Relaxed crystal structures

ZnS (P42/mnm), relaxed in HSE06:
{"group": "P4_2/mnm", "cell": {"a": 6.596, "c": 3.859}, "sites": [["Zn", "4f", 0.3252, 0.3252, 0], ["S", "4g", 0.3135, 0.6865, 0]]}
